Relaxed structures from a DFT study of O on N's site next to Zn on Al's site in AlN (P63mc)

They can include metastable forms and reference structures, such as a clean host or a free molecule. Learned potentials proposed many of the starting structures, and made any amorphous part.

A periodic cell (Al149N149OZn), relaxed in DD-r2SCAN (23.6% exact exchange):
300
Lattice="15.468 0 0 -7.734 13.3956 0 0 0 14.8518" pbc="T T T"
Al 3.077 1.787 0.003
Al 6.198 1.75 0.002
Al 9.29 1.78 0.001
Al 12.377 1.785 0
Al -1.553 4.466 0.001
Al 7.77 4.473 0.002
Al 10.833 4.465 0.001
Al -3.095 7.146 0
Al 0.001 7.143 -0.001
Al 9.277 7.143 -0.001
Al 6.178 7.158 0.003
Al -4.641 9.823 0
Al -1.549 9.824 0
Al 1.543 9.828 0.001
Al 7.736 9.828 0.002
Al -6.191 12.499 0.002
Al -3.095 12.506 -0.001
Al 0.002 12.498 0.001
Al 3.096 12.5 0
Al 6.188 12.502 0
Zn 4.518 4.535 0.061
N -0.001 1.786 1.891
N 3.091 1.784 1.896
N 6.191 1.802 1.873
N 9.281 1.785 1.89
N 12.373 1.786 1.891
N -1.551 4.466 1.892
N 1.546 4.463 1.893
N 7.722 4.454 1.873
N 10.823 4.464 1.891
N -3.097 7.145 1.891
N -0.001 7.145 1.891
N 3.094 7.146 1.893
N 6.187 7.147 1.896
N 9.275 7.14 1.889
N -4.641 9.824 1.891
N -1.549 9.826 1.891
N 1.544 9.827 1.892
N 4.64 9.824 1.891
N 7.735 9.824 1.893
N -6.188 12.501 1.893
N -3.092 12.509 1.889
N -0.002 12.507 1.891
N 3.093 12.503 1.891
N 6.187 12.502 1.891
N 4.648 4.46 2.025
Al 1.546 0.893 2.477
Al 4.637 0.901 2.475
Al 7.735 0.895 2.476
Al 10.829 0.892 2.477
Al 13.922 0.893 2.475
Al 0 3.573 2.474
Al 3.092 3.57 2.495
Al 6.182 3.575 2.511
Al 9.279 3.57 2.476
Al 12.373 3.572 2.476
Al 1.55 6.249 2.473
Al 7.725 6.25 2.475
Al -1.547 6.252 2.475
Al 4.641 6.253 2.495
Al 10.825 6.251 2.475
Al -3.095 8.931 2.475
Al -0.001 8.93 2.475
Al 3.092 8.93 2.474
Al 6.187 8.931 2.477
Al 9.279 8.929 2.475
Al -4.641 11.611 2.475
Al -1.548 11.611 2.475
Al 1.546 11.61 2.476
Al 4.64 11.609 2.475
Al 7.733 11.61 2.477
N 1.545 0.891 4.369
N 4.644 0.896 4.367
N 7.732 0.894 4.366
N 10.826 0.894 4.367
N 13.92 0.893 4.366
N -0.004 3.572 4.367
N 3.082 3.566 4.389
N 6.201 3.564 4.394
N 9.279 3.573 4.366
N 12.371 3.572 4.367
N 7.733 6.246 4.367
N -1.549 6.252 4.366
N 1.546 6.252 4.368
N 4.64 6.264 4.389
N 10.826 6.251 4.366
N -3.095 8.931 4.366
N -0.002 8.932 4.366
N 3.091 8.934 4.367
N 6.188 8.932 4.369
N 9.281 8.929 4.366
N -4.64 11.61 4.366
N -1.547 11.61 4.366
N 1.545 11.612 4.367
N 4.639 11.611 4.366
N 7.733 11.61 4.367
Al -0.001 1.786 4.95
Al -1.549 4.466 4.95
Al 4.638 4.466 4.941
Al -0.001 7.145 4.949
Al -4.641 9.823 4.95
Al 1.545 9.824 4.95
Al 4.639 9.824 4.95
Al 3.091 1.784 4.957
Al 6.189 1.783 4.966
Al 9.28 1.786 4.952
Al 12.374 1.786 4.951
Al 1.542 4.466 4.956
Al 7.737 4.465 4.966
Al 10.827 4.466 4.951
Al -3.094 7.145 4.95
Al 3.091 7.148 4.956
Al 6.188 7.147 4.957
Al 9.28 7.144 4.95
Al -1.548 9.824 4.95
Al 7.734 9.824 4.95
Al -6.188 12.502 4.95
Al -3.094 12.504 4.95
Al -0.001 12.502 4.951
Al 3.093 12.502 4.951
Al 6.186 12.503 4.95
N -0.001 1.786 6.841
N 3.094 1.782 6.848
N 9.28 1.786 6.844
N 12.374 1.786 6.842
N -1.549 4.466 6.841
N 1.543 4.466 6.846
N 4.641 4.464 6.842
N 10.826 4.465 6.843
N -3.095 7.145 6.841
N -0.003 7.146 6.84
N 3.091 7.147 6.846
N 6.19 7.146 6.848
N 9.281 7.144 6.842
N -4.641 9.823 6.841
N -1.548 9.824 6.841
N 1.545 9.825 6.841
N 4.64 9.824 6.841
N 7.735 9.824 6.841
N -6.188 12.501 6.841
N -3.094 12.502 6.842
N -0.001 12.503 6.843
N 3.093 12.503 6.842
N 6.186 12.503 6.841
N 6.188 1.783 6.854
N 7.736 4.466 6.854
Al 1.544 0.892 7.425
Al 4.639 0.89 7.43
Al 7.735 0.891 7.431
Al 10.828 0.892 7.426
Al 13.921 0.893 7.426
Al -0.002 3.572 7.425
Al 3.093 3.573 7.423
Al 6.184 3.574 7.429
Al 9.283 3.572 7.431
Al 12.374 3.572 7.425
Al -1.548 6.252 7.425
Al 1.544 6.253 7.425
Al 4.639 6.25 7.423
Al 7.735 6.254 7.43
Al 10.827 6.252 7.426
Al -3.094 8.931 7.425
Al -0.001 8.93 7.425
Al 3.093 8.932 7.425
Al 6.187 8.933 7.425
Al 9.28 8.931 7.425
Al -4.641 11.609 7.425
Al -1.548 11.609 7.426
Al 1.547 11.609 7.425
Al 4.64 11.609 7.426
Al 7.733 11.61 7.425
N 1.544 0.892 9.314
N 4.641 0.89 9.32
N 7.735 0.892 9.323
N 10.828 0.893 9.317
N 13.921 0.893 9.317
N -0.003 3.571 9.315
N 3.094 3.573 9.317
N 6.187 3.572 9.327
N 9.282 3.571 9.323
N 12.374 3.572 9.317
N 4.64 6.25 9.317
N -1.548 6.252 9.316
N 1.543 6.253 9.312
N 7.736 6.251 9.32
N 10.827 6.252 9.318
N -3.094 8.931 9.317
N -0.001 8.931 9.316
N 3.093 8.933 9.315
N 6.187 8.933 9.314
N 9.281 8.93 9.317
N -4.641 11.609 9.317
N -1.547 11.609 9.318
N 1.547 11.61 9.317
N 4.64 11.61 9.317
N 7.733 11.61 9.316
Al 0 1.786 9.901
Al 3.09 1.785 9.896
Al 6.186 1.782 9.898
Al 9.284 1.784 9.902
Al 12.376 1.786 9.901
Al -1.547 4.466 9.9
Al 1.543 4.467 9.896
Al 4.636 4.467 9.906
Al 7.737 4.468 9.898
Al 10.831 4.466 9.901
Al -3.093 7.145 9.901
Al -0.001 7.144 9.901
Al 3.09 7.146 9.896
Al 6.186 7.147 9.896
Al 9.282 7.146 9.902
Al -4.641 9.824 9.901
Al -1.547 9.822 9.901
Al 1.546 9.823 9.9
Al 4.64 9.823 9.901
Al 7.733 9.824 9.9
Al -6.189 12.503 9.9
Al -3.095 12.5 9.902
Al 0 12.499 9.901
Al 3.094 12.501 9.901
Al 6.187 12.502 9.901
N 0 1.786 11.792
N 3.092 1.779 11.779
N 6.189 1.785 11.8
N 9.283 1.785 11.794
N 12.375 1.786 11.792
N -1.549 4.466 11.79
N 1.541 4.469 11.78
N 4.648 4.46 11.811
N 7.735 4.464 11.8
N 10.828 4.466 11.792
N -3.095 7.145 11.792
N -0.002 7.145 11.792
N 3.087 7.147 11.78
N 6.193 7.149 11.779
N 9.281 7.144 11.794
N -4.641 9.823 11.793
N -1.548 9.824 11.792
N 1.545 9.824 11.79
N 4.64 9.823 11.792
N 7.735 9.824 11.79
N -6.188 12.501 11.79
N -3.093 12.502 11.794
N 0 12.501 11.792
N 3.094 12.502 11.792
N 6.187 12.502 11.792
Al 6.194 3.568 12.328
Al 1.546 0.892 12.378
Al 4.631 0.893 12.369
Al 7.74 0.887 12.372
Al 10.832 0.89 12.376
Al 13.923 0.893 12.377
Al 0 3.574 12.377
Al 3.08 3.565 12.38
Al 9.289 3.569 12.372
Al 12.377 3.572 12.376
Al -1.547 6.251 12.377
Al 1.548 6.25 12.375
Al 4.639 6.266 12.38
Al 7.729 6.259 12.369
Al 10.828 6.252 12.376
Al -3.094 8.93 12.376
Al 0 8.93 12.377
Al 3.092 8.929 12.377
Al 6.188 8.931 12.378
Al 9.28 8.932 12.376
Al -4.643 11.609 12.376
Al -1.547 11.608 12.376
Al 1.548 11.607 12.376
Al 4.641 11.608 12.377
Al 7.734 11.609 12.376
N 3.001 3.511 14.228
O 6.34 3.484 14.197
N 4.647 6.362 14.228
N 1.539 0.876 14.268
N 4.647 0.91 14.264
N 7.74 0.892 14.265
N 10.83 0.891 14.267
N 13.92 0.891 14.268
N -0.021 3.571 14.267
N 9.285 3.567 14.265
N 12.37 3.571 14.267
N 7.722 6.236 14.264
N -1.551 6.253 14.268
N 1.546 6.251 14.267
N 10.824 6.25 14.268
N -3.095 8.931 14.267
N -0.003 8.933 14.268
N 3.084 8.948 14.267
N 6.198 8.945 14.268
N 9.28 8.928 14.268
N -4.639 11.611 14.268
N -1.548 11.613 14.268
N 1.545 11.614 14.267
N 4.641 11.611 14.268
N 7.734 11.609 14.267
Al 0 1.786 14.849
Al 1.535 4.456 14.848
Al 3.095 7.158 14.848
Al 4.641 9.823 14.849

A periodic cell (Al149N149OZn, charge +1, net moment 1 μB), relaxed in r2SCAN:
300
Lattice="15.5355 0 0 -7.7677 13.4541 0 0 0 14.9367" pbc="T T T"
Al -0.004 1.79 0
Al 3.089 1.771 0.006
Al 6.226 1.751 -0.001
Al 9.332 1.788 0
Al 12.43 1.793 0
Al -1.563 4.486 0.002
Al 1.526 4.482 0.004
Al 7.811 4.495 -0.001
Al 10.881 4.485 0
Zn 4.533 4.558 0.017
Al -3.108 7.177 0
Al -0.005 7.178 0.002
Al 3.096 7.201 0.004
Al 6.225 7.203 0.006
Al -4.66 9.865 0
Al -1.556 9.866 0
Al 1.547 9.874 0.002
Al 4.662 9.872 0
Al 7.772 9.874 0.002
Al -6.219 12.549 0.002
Al 0.002 12.551 0
Al 3.109 12.556 0
Al 6.214 12.557 0
N -0.002 1.794 1.902
N 3.101 1.79 1.905
N 6.214 1.81 1.879
N 9.32 1.794 1.898
N 12.426 1.795 1.9
N -1.56 4.486 1.902
N 1.545 4.485 1.906
N 7.754 4.477 1.879
N 10.869 4.485 1.899
N -3.111 7.176 1.9
N -0.003 7.177 1.902
N 3.102 7.182 1.906
N 6.215 7.182 1.905
N 9.316 7.172 1.898
N -4.662 9.867 1.9
N -1.556 9.869 1.9
N 1.549 9.871 1.902
N 4.66 9.868 1.902
N 7.769 9.868 1.902
N -6.215 12.555 1.902
N -3.107 12.563 1.898
N -0.003 12.562 1.899
N 3.105 12.558 1.9
N 6.214 12.557 1.901
N 4.655 4.488 2.02
Al 1.545 0.891 2.493
Al 4.657 0.899 2.49
Al 7.771 0.897 2.489
Al 10.876 0.896 2.491
Al 13.979 0.896 2.49
Al -0.011 3.586 2.493
Al 3.079 3.574 2.503
Al 6.225 3.581 2.511
Al 9.323 3.585 2.489
Al 12.424 3.587 2.491
Al -1.557 6.28 2.491
Al 1.548 6.281 2.493
Al 4.658 6.309 2.503
Al 7.764 6.28 2.49
Al 10.874 6.279 2.49
Al -3.109 8.97 2.49
Al -0.003 8.972 2.491
Al 3.103 8.979 2.493
Al 6.215 8.979 2.493
Al 9.321 8.97 2.49
Al -4.662 11.66 2.49
Al -1.555 11.661 2.49
Al 1.552 11.664 2.491
Al 4.66 11.663 2.49
Al 7.766 11.661 2.492
N 1.552 0.896 4.393
N 4.663 0.9 4.389
N 7.763 0.9 4.387
N 10.872 0.898 4.39
N 13.98 0.897 4.39
N -0.004 3.588 4.393
N 3.101 3.586 4.406
N 6.215 3.587 4.404
N 9.316 3.59 4.387
N 12.425 3.588 4.39
N -1.556 6.279 4.391
N 1.552 6.279 4.394
N 4.659 6.285 4.406
N 7.766 6.275 4.389
N 10.873 6.278 4.389
N -3.108 8.97 4.389
N -0.002 8.97 4.391
N 3.105 8.972 4.393
N 6.214 8.971 4.393
N 9.32 8.968 4.389
N -4.66 11.661 4.389
N -1.555 11.662 4.389
N 1.551 11.663 4.39
N 4.659 11.661 4.39
N 7.767 11.661 4.391
Al -0.003 1.793 4.981
Al 3.105 1.787 4.985
Al 6.214 1.788 4.99
Al 9.32 1.794 4.98
Al 12.427 1.794 4.98
Al -1.558 4.486 4.98
Al 1.544 4.488 4.985
Al 4.657 4.487 4.983
Al 7.772 4.488 4.99
Al 10.874 4.486 4.979
Al -3.109 7.177 4.979
Al -0.004 7.178 4.98
Al 3.1 7.182 4.985
Al 6.219 7.181 4.985
Al 9.322 7.176 4.979
Al -4.661 9.866 4.979
Al -1.556 9.867 4.979
Al 1.55 9.87 4.98
Al 4.659 9.869 4.981
Al 7.769 9.868 4.98
Al -6.215 12.555 4.98
Al -3.108 12.556 4.979
Al -0.002 12.557 4.979
Al 3.106 12.558 4.98
Al 6.213 12.558 4.98
N -0.001 1.794 6.881
N 3.108 1.793 6.885
N 6.214 1.795 6.888
N 9.32 1.794 6.88
N 12.428 1.794 6.879
N -1.554 4.485 6.881
N 1.554 4.484 6.886
N 4.661 4.484 6.885
N 7.767 4.484 6.888
N 10.873 4.484 6.88
N -3.108 7.175 6.879
N 0 7.175 6.882
N 3.107 7.175 6.886
N 6.215 7.175 6.885
N 9.32 7.175 6.879
N -4.661 9.866 6.879
N -1.554 9.867 6.879
N 1.553 9.867 6.881
N 4.66 9.867 6.881
N 7.768 9.866 6.88
N -6.214 12.557 6.88
N -3.107 12.558 6.879
N -0.001 12.558 6.88
N 3.106 12.557 6.879
N 6.214 12.557 6.88
Al 1.551 0.895 7.468
Al 4.66 0.893 7.471
Al 7.77 0.895 7.471
Al 10.876 0.896 7.468
Al 13.98 0.896 7.469
Al -0.003 3.586 7.47
Al 3.107 3.587 7.473
Al 6.214 3.588 7.476
Al 9.324 3.586 7.471
Al 12.428 3.587 7.468
Al -1.555 6.279 7.469
Al 1.551 6.28 7.47
Al 4.661 6.279 7.473
Al 7.77 6.281 7.471
Al 10.875 6.279 7.468
Al -3.107 8.969 7.468
Al -0.001 8.97 7.469
Al 3.106 8.973 7.47
Al 6.214 8.973 7.468
Al 9.322 8.97 7.468
Al -4.661 11.659 7.468
Al -1.554 11.659 7.468
Al 1.554 11.661 7.468
Al 4.66 11.662 7.469
Al 7.767 11.66 7.468
N 1.553 0.896 9.369
N 4.662 0.895 9.373
N 7.769 0.896 9.373
N 10.876 0.896 9.368
N 13.982 0.896 9.369
N 0.002 3.587 9.372
N 3.111 3.588 9.377
N 6.216 3.587 9.383
N 9.323 3.587 9.373
N 12.429 3.587 9.368
N -1.553 6.278 9.369
N 1.555 6.277 9.375
N 4.662 6.275 9.377
N 7.77 6.278 9.373
N 10.876 6.278 9.369
N -3.107 8.969 9.368
N 0.001 8.968 9.369
N 3.108 8.968 9.372
N 6.215 8.97 9.369
N 9.322 8.969 9.368
N -4.66 11.659 9.368
N -1.553 11.659 9.369
N 1.554 11.659 9.368
N 4.661 11.66 9.369
N 7.768 11.66 9.368
Al -0.001 1.792 9.958
Al 3.105 1.789 9.954
Al 6.216 1.787 9.955
Al 9.325 1.791 9.956
Al 12.43 1.793 9.957
Al -1.554 4.485 9.957
Al 1.553 4.483 9.957
Al 4.661 4.484 9.965
Al 7.775 4.486 9.955
Al 10.879 4.486 9.956
Al -3.106 7.176 9.957
Al -0.002 7.176 9.96
Al 3.108 7.177 9.957
Al 6.217 7.179 9.954
Al 9.326 7.178 9.957
Al -4.66 9.865 9.957
Al -1.554 9.865 9.957
Al 1.553 9.866 9.957
Al 4.662 9.868 9.958
Al 7.77 9.867 9.956
Al -6.214 12.554 9.956
Al -3.107 12.552 9.957
Al 0.001 12.552 9.956
Al 3.108 12.556 9.957
Al 6.215 12.557 9.957
N 0.001 1.793 11.859
N 3.108 1.787 11.855
N 6.217 1.791 11.867
N 9.324 1.792 11.858
N 12.43 1.794 11.857
N -1.553 4.485 11.857
N 1.555 4.484 11.862
N 4.673 4.478 11.887
N 7.772 4.484 11.867
N 10.877 4.485 11.857
N -3.106 7.175 11.858
N 0.001 7.175 11.86
N 3.108 7.174 11.862
N 6.221 7.178 11.855
N 9.324 7.175 11.859
N -4.66 9.865 11.858
N -1.553 9.865 11.858
N 1.553 9.865 11.857
N 4.662 9.865 11.859
N 7.77 9.867 11.856
N -6.214 12.555 11.856
N -3.106 12.555 11.859
N 0.001 12.554 11.857
N 3.108 12.556 11.857
N 6.215 12.556 11.858
Al 1.55 0.891 12.448
Al 4.656 0.89 12.44
Al 7.778 0.888 12.441
Al 10.88 0.894 12.445
Al 13.982 0.895 12.447
Al -0.004 3.585 12.449
Al 3.103 3.575 12.445
Al 6.23 3.578 12.394
Al 9.334 3.583 12.441
Al 12.431 3.586 12.446
Al -1.554 6.278 12.448
Al 4.669 6.288 12.445
Al 7.772 6.285 12.44
Al 10.878 6.279 12.446
Al -3.106 8.969 12.446
Al 0 8.969 12.448
Al 3.107 8.974 12.449
Al 6.218 8.976 12.448
Al 9.323 8.971 12.445
Al -4.662 11.658 12.445
Al -1.552 11.657 12.446
Al 1.556 11.658 12.446
Al 4.662 11.661 12.447
Al 7.768 11.66 12.446
Al 1.552 6.279 12.451
N 1.544 0.879 14.348
N 4.666 0.912 14.344
N 7.773 0.896 14.344
N 10.877 0.896 14.346
N 13.98 0.895 14.347
N 3.018 3.523 14.332
O 6.353 3.507 14.283
N -0.019 3.585 14.348
N 9.325 3.583 14.344
N 12.424 3.586 14.346
N -1.556 6.279 14.349
N 7.758 6.266 14.344
N 10.872 6.277 14.347
N 4.672 6.387 14.332
N -3.108 8.97 14.347
N -0.002 8.971 14.349
N 3.099 8.987 14.348
N 6.225 8.986 14.348
N 9.32 8.967 14.347
N -4.659 11.662 14.347
N -1.554 11.663 14.347
N 1.553 11.665 14.346
N 4.661 11.663 14.347
N 7.767 11.66 14.346
N 1.554 6.278 14.354
Al 9.324 7.177 14.935
Al -3.107 12.554 14.935

A periodic cell (Al149N149OZn), relaxed in r2SCAN:
300
Lattice="15.5355 0 0 -7.7677 13.4541 0 0 0 14.9367" pbc="T T T"
Al 0 1.794 -0.001
Al 3.092 1.795 0.004
Al 6.225 1.757 0.003
Al 9.33 1.788 0.002
Al 12.431 1.793 0.001
Al -1.559 4.486 0.002
Al 7.805 4.493 0.003
Al 10.88 4.485 0.002
Al -3.108 7.177 0.001
Al 0.001 7.175 0
Al 6.205 7.188 0.004
Al 9.318 7.174 0
Al -4.661 9.866 0.001
Al -1.556 9.867 0.001
Al 1.55 9.871 0.002
Al 4.661 9.866 -0.001
Al 7.769 9.871 0.003
Al -6.217 12.553 0.003
Al -3.108 12.561 0
Al 0.002 12.552 0.002
Al 3.109 12.555 0.001
Al 6.215 12.556 0.001
Zn 4.528 4.561 0.068
N -0.001 1.794 1.901
N 3.105 1.792 1.906
N 6.218 1.809 1.883
N 9.322 1.793 1.9
N 12.427 1.794 1.901
N -1.558 4.485 1.902
N 1.552 4.483 1.903
N 7.756 4.474 1.883
N 10.87 4.484 1.901
N -3.11 7.176 1.901
N -0.001 7.176 1.901
N 3.108 7.177 1.903
N 6.214 7.178 1.906
N 9.316 7.171 1.899
N -4.662 9.867 1.901
N -1.556 9.868 1.901
N 1.551 9.869 1.902
N 4.66 9.867 1.901
N 7.769 9.867 1.903
N -6.215 12.555 1.903
N -3.106 12.564 1.899
N -0.002 12.561 1.901
N 3.106 12.558 1.901
N 6.214 12.557 1.901
N 4.668 4.48 2.036
Al 1.552 0.896 2.492
Al 4.657 0.905 2.49
Al 7.769 0.899 2.491
Al 10.877 0.896 2.492
Al 13.982 0.897 2.49
Al 0 3.589 2.49
Al 3.105 3.586 2.51
Al 6.209 3.59 2.524
Al 9.32 3.585 2.491
Al 12.427 3.587 2.492
Al -1.554 6.279 2.49
Al 1.556 6.277 2.489
Al 4.661 6.281 2.51
Al 7.759 6.277 2.49
Al 10.873 6.279 2.49
Al -3.108 8.97 2.49
Al -0.001 8.969 2.49
Al 3.106 8.969 2.49
Al 6.214 8.97 2.492
Al 9.32 8.968 2.49
Al -4.661 11.662 2.49
Al -1.555 11.661 2.49
Al 1.553 11.661 2.491
Al 4.661 11.659 2.49
Al 7.767 11.66 2.492
N 1.552 0.895 4.393
N 4.664 0.9 4.391
N 7.766 0.897 4.39
N 10.873 0.898 4.391
N 13.98 0.897 4.39
N -0.004 3.588 4.391
N 3.095 3.581 4.412
N 6.227 3.58 4.417
N 9.32 3.589 4.39
N 12.426 3.588 4.391
N -1.556 6.279 4.39
N 1.553 6.279 4.392
N 4.66 6.292 4.412
N 7.767 6.273 4.391
N 10.874 6.278 4.39
N -3.108 8.97 4.39
N -0.002 8.971 4.39
N 3.105 8.973 4.391
N 6.215 8.971 4.393
N 9.321 8.968 4.39
N -4.66 11.661 4.39
N -1.554 11.661 4.39
N 1.552 11.662 4.391
N 4.66 11.661 4.39
N 7.767 11.66 4.391
Al -0.001 1.794 4.979
Al 3.104 1.792 4.986
Al 6.216 1.791 4.995
Al 9.32 1.794 4.981
Al 12.428 1.794 4.98
Al -1.555 4.485 4.979
Al 1.548 4.485 4.985
Al 4.658 4.486 4.971
Al 7.771 4.484 4.995
Al 10.874 4.485 4.98
Al -3.108 7.176 4.979
Al -0.001 7.176 4.978
Al 3.104 7.179 4.985
Al 6.215 7.178 4.986
Al 9.32 7.175 4.979
Al -4.661 9.866 4.979
Al -1.554 9.866 4.979
Al 1.552 9.867 4.979
Al 4.66 9.867 4.979
Al 7.768 9.867 4.98
Al -6.215 12.556 4.98
Al -3.107 12.558 4.979
Al -0.001 12.557 4.98
Al 3.107 12.557 4.98
Al 6.213 12.557 4.979
N -0.001 1.794 6.879
N 3.107 1.79 6.886
N 6.215 1.791 6.892
N 9.32 1.794 6.882
N 12.428 1.794 6.88
N -1.556 4.485 6.879
N 1.55 4.486 6.884
N 4.661 4.484 6.88
N 7.77 4.485 6.892
N 10.874 4.484 6.881
N -3.109 7.176 6.879
N -0.003 7.177 6.878
N 3.104 7.178 6.884
N 6.217 7.177 6.886
N 9.321 7.176 6.88
N -4.661 9.866 6.879
N -1.555 9.867 6.879
N 1.552 9.868 6.879
N 4.66 9.867 6.879
N 7.768 9.867 6.879
N -6.215 12.556 6.879
N -3.107 12.557 6.88
N -0.001 12.558 6.881
N 3.106 12.557 6.88
N 6.213 12.557 6.88
Al 1.551 0.896 7.469
Al 4.659 0.894 7.473
Al 7.769 0.895 7.474
Al 10.875 0.896 7.469
Al 13.982 0.897 7.469
Al -0.002 3.587 7.469
Al 3.107 3.589 7.466
Al 6.212 3.589 7.472
Al 9.323 3.587 7.474
Al 12.428 3.588 7.469
Al -1.554 6.279 7.468
Al 1.55 6.28 7.469
Al 4.659 6.278 7.466
Al 7.769 6.281 7.473
Al 10.875 6.279 7.469
Al -3.108 8.97 7.469
Al -0.001 8.969 7.468
Al 3.106 8.971 7.469
Al 6.214 8.972 7.469
Al 9.321 8.97 7.469
Al -4.662 11.66 7.469
Al -1.554 11.66 7.469
Al 1.553 11.66 7.469
Al 4.661 11.66 7.469
Al 7.767 11.66 7.469
N 1.551 0.896 9.367
N 4.662 0.894 9.372
N 7.769 0.896 9.375
N 10.875 0.896 9.37
N 13.981 0.897 9.369
N -0.003 3.586 9.367
N 3.108 3.589 9.369
N 6.214 3.587 9.379
N 9.323 3.587 9.375
N 12.428 3.587 9.369
N -1.555 6.279 9.368
N 1.55 6.28 9.365
N 4.66 6.277 9.369
N 7.77 6.279 9.372
N 10.875 6.279 9.37
N -3.108 8.97 9.369
N -0.001 8.97 9.368
N 3.107 8.972 9.367
N 6.214 8.972 9.367
N 9.321 8.969 9.369
N -4.661 11.66 9.369
N -1.554 11.66 9.37
N 1.553 11.66 9.369
N 4.661 11.66 9.369
N 7.767 11.66 9.368
Al 0 1.794 9.959
Al 3.104 1.793 9.953
Al 6.213 1.79 9.955
Al 9.324 1.792 9.959
Al 12.43 1.794 9.958
Al -1.553 4.485 9.958
Al 1.55 4.487 9.953
Al 4.657 4.487 9.963
Al 7.771 4.487 9.955
Al 10.878 4.486 9.958
Al -3.107 7.176 9.958
Al -0.001 7.176 9.959
Al 3.103 7.177 9.953
Al 6.213 7.178 9.953
Al 9.322 7.177 9.959
Al -4.661 9.866 9.958
Al -1.554 9.865 9.958
Al 1.553 9.866 9.958
Al 4.66 9.866 9.959
Al 7.767 9.867 9.958
Al -6.215 12.557 9.958
Al -3.108 12.555 9.959
Al 0 12.554 9.958
Al 3.108 12.556 9.958
Al 6.214 12.557 9.959
N 3.106 1.787 11.846
N 1.548 4.489 11.846
N 3.101 7.178 11.846
N 6.22 7.18 11.846
N 0 1.794 11.859
N 6.215 1.793 11.865
N 9.323 1.793 11.86
N 12.429 1.794 11.858
N -1.556 4.486 11.857
N 4.668 4.48 11.876
N 7.769 4.484 11.865
N 10.876 4.485 11.859
N -3.108 7.176 11.859
N -0.002 7.177 11.859
N 9.321 7.175 11.86
N -4.661 9.866 11.859
N -1.555 9.867 11.859
N 1.551 9.867 11.857
N 4.66 9.866 11.859
N 7.769 9.867 11.857
N -6.215 12.556 11.857
N -3.107 12.557 11.86
N 0 12.556 11.859
N 3.107 12.556 11.858
N 6.214 12.557 11.859
Al 1.553 0.896 12.449
Al 4.652 0.897 12.441
Al 7.774 0.891 12.444
Al 10.879 0.894 12.447
Al 13.984 0.897 12.449
Al 0 3.59 12.448
Al 6.22 3.584 12.399
Al 9.329 3.585 12.444
Al 12.431 3.587 12.447
Al -1.553 6.279 12.448
Al 1.554 6.278 12.447
Al 7.763 6.286 12.441
Al 10.876 6.279 12.448
Al -3.108 8.969 12.448
Al 0 8.969 12.448
Al 3.105 8.968 12.448
Al 6.215 8.97 12.449
Al 9.32 8.971 12.447
Al -4.663 11.66 12.447
Al -1.554 11.659 12.448
Al 1.555 11.658 12.447
Al 4.662 11.659 12.449
Al 7.768 11.66 12.448
Al 3.095 3.581 12.451
Al 4.66 6.292 12.451
N 1.547 0.881 14.349
N 4.667 0.913 14.344
N 7.774 0.895 14.346
N 10.877 0.895 14.347
N 13.981 0.895 14.348
N 3.014 3.527 14.308
O 6.369 3.498 14.276
N -0.02 3.587 14.347
N 9.326 3.583 14.346
N 12.424 3.587 14.348
N -1.557 6.28 14.349
N 1.552 6.279 14.348
N 7.757 6.264 14.344
N 10.871 6.277 14.349
N 4.667 6.389 14.308
N -3.109 8.97 14.348
N -0.003 8.972 14.349
N 3.097 8.987 14.347
N 6.225 8.983 14.349
N 9.32 8.967 14.348
N -4.659 11.662 14.348
N -1.555 11.663 14.349
N 1.552 11.664 14.348
N 4.661 11.662 14.348
N 7.768 11.66 14.348
Al 1.542 4.476 14.934
Al 3.108 7.189 14.934
